Relaxed structures from a DFT study of Mg at the Σ5 (001) twist grain boundary in bcc Mo

They can include metastable forms and reference structures, such as a clean host or a free molecule. Learned potentials proposed many of the starting structures, and made any amorphous part.

A bicrystal and its third vector (MgMo163), relaxed in r2SCAN:
164
Lattice="9.9636 0 0.0025 0 9.9636 -0.0025 -1.9775 1.9776 26.2193" pbc="T T T"
Mo 5.395 1.912 -0.001
Mo 0.416 6.896 -0.003
Mo 2.547 2.242 0.389
Mo 6.417 4.725 0.388
Mo 7.529 7.224 0.389
Mo 1.433 9.708 0.387
Mo 3.639 0.343 1.726
Mo 0.346 1.643 1.728
Mo 8.619 5.326 1.726
Mo 5.328 6.623 1.728
Mo 7.365 2.419 1.923
Mo 4.48 3.484 1.947
Mo 1.597 4.547 1.921
Mo 2.385 7.403 1.92
Mo 9.463 8.463 1.946
Mo 6.58 9.526 1.92
Mo 8.489 0.492 3.415
Mo 5.459 1.494 3.411
Mo 2.487 2.449 3.399
Mo 9.468 3.483 3.408
Mo 6.482 4.515 3.397
Mo 3.507 5.473 3.417
Mo 0.477 6.474 3.41
Mo 7.47 7.432 3.402
Mo 4.483 8.463 3.406
Mo 1.499 9.497 3.395
Mo 3.488 0.487 4.943
Mo 0.494 1.503 4.939
Mo 8.471 5.469 4.947
Mo 5.477 6.483 4.941
Mo 7.468 2.487 4.984
Mo 4.485 3.483 5.003
Mo 1.499 4.478 4.992
Mo 2.488 7.468 4.986
Mo 9.466 8.466 5
Mo 6.48 9.459 4.992
Mo 5.478 1.489 6.549
Mo 2.491 2.487 6.546
Mo 9.465 3.485 6.546
Mo 6.472 4.485 6.54
Mo 4.486 8.464 6.544
Mo 1.492 9.465 6.54
Mo 8.472 10.455 6.549
Mo 3.49 5.473 6.56
Mo 0.497 6.473 6.551
Mo 7.475 7.467 6.552
Mo 0.498 1.49 8.092
Mo 7.477 2.492 8.108
Mo 8.465 5.484 8.107
Mo 5.476 6.471 8.1
Mo 2.495 7.469 8.115
Mo -0.492 8.459 8.147
Mo 3.483 10.459 8.091
Mo 4.484 3.471 8.157
Mo 1.494 4.488 8.155
Mo 6.48 9.468 8.154
Mo 5.481 1.495 9.676
Mo 2.495 2.519 9.691
Mo -0.479 3.478 9.678
Mo 6.461 4.485 9.679
Mo 3.48 5.44 9.713
Mo 0.5 6.469 9.693
Mo 7.49 7.512 9.709
Mo 4.509 8.45 9.68
Mo 1.481 9.46 9.684
Mo 8.466 10.427 9.683
Mo 0.479 1.516 11.13
Mo 3.456 10.401 11.121
Mo 7.556 2.562 11.178
Mo 8.373 5.395 11.184
Mo 5.493 6.471 11.158
Mo 2.605 7.512 11.195
Mo -0.355 8.316 11.34
Mo 4.633 3.322 11.374
Mo 1.35 4.615 11.378
Mo 6.304 9.619 11.392
Mo 2.412 2.679 12.699
Mo 3.558 5.19 12.723
Mo 7.431 7.715 12.717
Mo 8.478 10.222 12.692
Mo -0.463 3.07 13.104
Mo 6.403 4.902 13.116
Mo 4.603 7.968 13.127
Mg 1.365 9.822 13.111
Mo 6.71 2.046 13.492
Mo -0.739 5.916 13.495
Mo 1.778 6.965 13.52
Mo 4.188 10.864 13.515
Mo 4.843 3.112 14.848
Mo 1.164 4.802 14.828
Mo 6.125 9.807 14.837
Mo -0.13 8.086 14.876
Mo 4.075 6.04 15.043
Mo 6.913 6.861 15.036
Mo -0.939 11.053 15.019
Mo 1.953 1.943 15.097
Mo 7.987 3.98 15.058
Mo 3.032 8.929 15.082
Mo 6.956 1.967 16.505
Mo 0.001 2.995 16.533
Mo 3.009 3.966 16.54
Mo 6 4.946 16.54
Mo -0.939 5.975 16.51
Mo 1.98 6.953 16.532
Mo 4.992 7.971 16.535
Mo 7.982 8.949 16.521
Mo 1.011 9.93 16.529
Mo 4.032 10.943 16.527
Mo 2.01 1.97 18.127
Mo 4.986 2.97 18.064
Mo 7.985 3.962 18.119
Mo 1.019 4.966 18.062
Mo 4.007 5.963 18.111
Mo 6.998 6.951 18.113
Mo 0.01 7.957 18.068
Mo 3.004 8.948 18.124
Mo 6.003 9.944 18.06
Mo -0.98 10.945 18.1
Mo 6.988 1.975 19.657
Mo 0.014 2.973 19.671
Mo 3.004 3.965 19.67
Mo 5.999 4.958 19.679
Mo -0.982 5.961 19.665
Mo 2.006 6.958 19.665
Mo 4.999 7.951 19.671
Mo 7.987 8.946 19.666
Mo 1.015 9.942 19.675
Mo 4.002 10.941 19.671
Mo 4.998 2.971 21.217
Mo 1.01 4.966 21.223
Mo 4.001 5.954 21.236
Mo 0.016 7.952 21.217
Mo 5.993 9.949 21.223
Mo -0.981 10.938 21.228
Mo 2.001 1.974 21.277
Mo 7.997 3.963 21.276
Mo 6.983 6.957 21.273
Mo 3.017 8.944 21.275
Mo 6.988 1.994 22.801
Mo 0.013 2.97 22.811
Mo 3.008 3.945 22.808
Mo 6.029 4.968 22.822
Mo -1.018 5.956 22.815
Mo 2.006 6.976 22.802
Mo 4.997 7.954 22.811
Mo 7.989 8.926 22.807
Mo 1.047 9.948 22.819
Mo 3.963 10.937 22.818
Mo 4.999 2.967 24.273
Mo 1.077 5.066 24.295
Mo 3.933 5.851 24.297
Mo 0.014 7.949 24.272
Mo 6.062 10.046 24.294
Mo -1.047 10.835 24.295
Mo 1.857 2.124 24.494
Mo -1.827 3.815 24.487
Mo 6.84 7.104 24.494
Mo 3.158 8.797 24.487
Mo 6.238 4.903 25.832
Mo -1.225 6.015 25.828
Mo 1.258 9.883 25.827
Mo 3.757 10.997 25.828
Mo 6.566 2.056 26.218
Mo 1.587 7.034 26.215

A bicrystal and its third vector (MgMo81), relaxed in r2SCAN:
82
Lattice="4.9818 -4.9818 0.0032 4.9818 4.9818 0.0005 -1.9745 1.977 26.2436" pbc="T T T"
Mo 8.542 0.088 0.007
Mo 5.4 1.913 0
Mo 1.435 -0.253 0.386
Mo 2.551 2.249 0.389
Mo 5.334 -3.337 1.732
Mo 3.636 0.35 1.729
Mo 6.583 -0.433 1.925
Mo 7.367 2.423 1.924
Mo 4.485 3.489 1.949
Mo 4.488 -1.495 3.409
Mo 1.503 -0.462 3.398
Mo 8.493 0.498 3.418
Mo 5.459 1.497 3.413
Mo 2.491 2.457 3.402
Mo 5.478 -3.473 4.944
Mo 3.491 0.493 4.946
Mo 6.482 -0.498 4.995
Mo 7.469 2.493 4.988
Mo 4.485 3.49 5.004
Mo 4.485 -1.493 6.547
Mo 1.491 -0.491 6.543
Mo 8.471 0.498 6.559
Mo 5.479 1.496 6.553
Mo 2.494 2.492 6.55
Mo 2.496 -2.485 8.116
Mo 3.484 0.506 8.097
Mo 0.496 1.492 8.097
Mo 6.482 -0.49 8.159
Mo 4.487 3.48 8.153
Mo 4.508 -1.511 9.68
Mo 1.485 -0.495 9.683
Mo 8.464 0.469 9.703
Mo 5.483 1.496 9.691
Mo 2.506 2.525 9.699
Mo 3.465 0.425 11.136
Mo 0.485 1.522 11.137
Mo 2.581 -2.432 11.201
Mo 4.614 3.344 11.348
Mo 6.325 -0.362 11.393
Mo 2.427 2.678 12.708
Mo 3.503 5.208 12.724
Mo 4.561 -1.969 13.139
Mg 1.368 -0.138 13.128
Mo 4.192 0.913 13.536
Mo 6.732 1.988 13.516
Mo 6.134 -0.16 14.858
Mo 4.865 3.091 14.901
Mo -0.916 1.064 15.046
Mo 3.042 -1.029 15.103
Mo 1.945 1.951 15.113
Mo 4.042 0.99 16.549
Mo 6.97 1.967 16.544
Mo 4.988 -1.988 16.566
Mo 1.024 -0.031 16.562
Mo 3.012 3.966 16.554
Mo 3.01 -1.019 18.149
Mo 6.01 -0.015 18.089
Mo -0.967 0.981 18.131
Mo 4.998 2.972 18.095
Mo 2.024 1.969 18.151
Mo 1.027 -0.024 19.704
Mo 4.01 0.978 19.697
Mo 6.998 1.974 19.688
Mo 0.025 2.969 19.696
Mo 3.014 3.963 19.693
Mo 5.008 2.969 21.243
Mo 3.027 -1.019 21.304
Mo 6.002 -0.015 21.252
Mo -0.97 0.972 21.259
Mo 2.011 1.975 21.302
Mo 1.057 -0.011 22.849
Mo 3.975 0.975 22.845
Mo 6.998 1.996 22.828
Mo 0.024 2.973 22.836
Mo 3.015 3.945 22.833
Mo 6.068 0.087 24.321
Mo 5.006 2.969 24.297
Mo 3.941 5.85 24.324
Mo 3.166 -1.167 24.517
Mo 1.866 2.124 24.519
Mo 1.268 -0.078 25.858
Mo 3.766 1.035 25.854
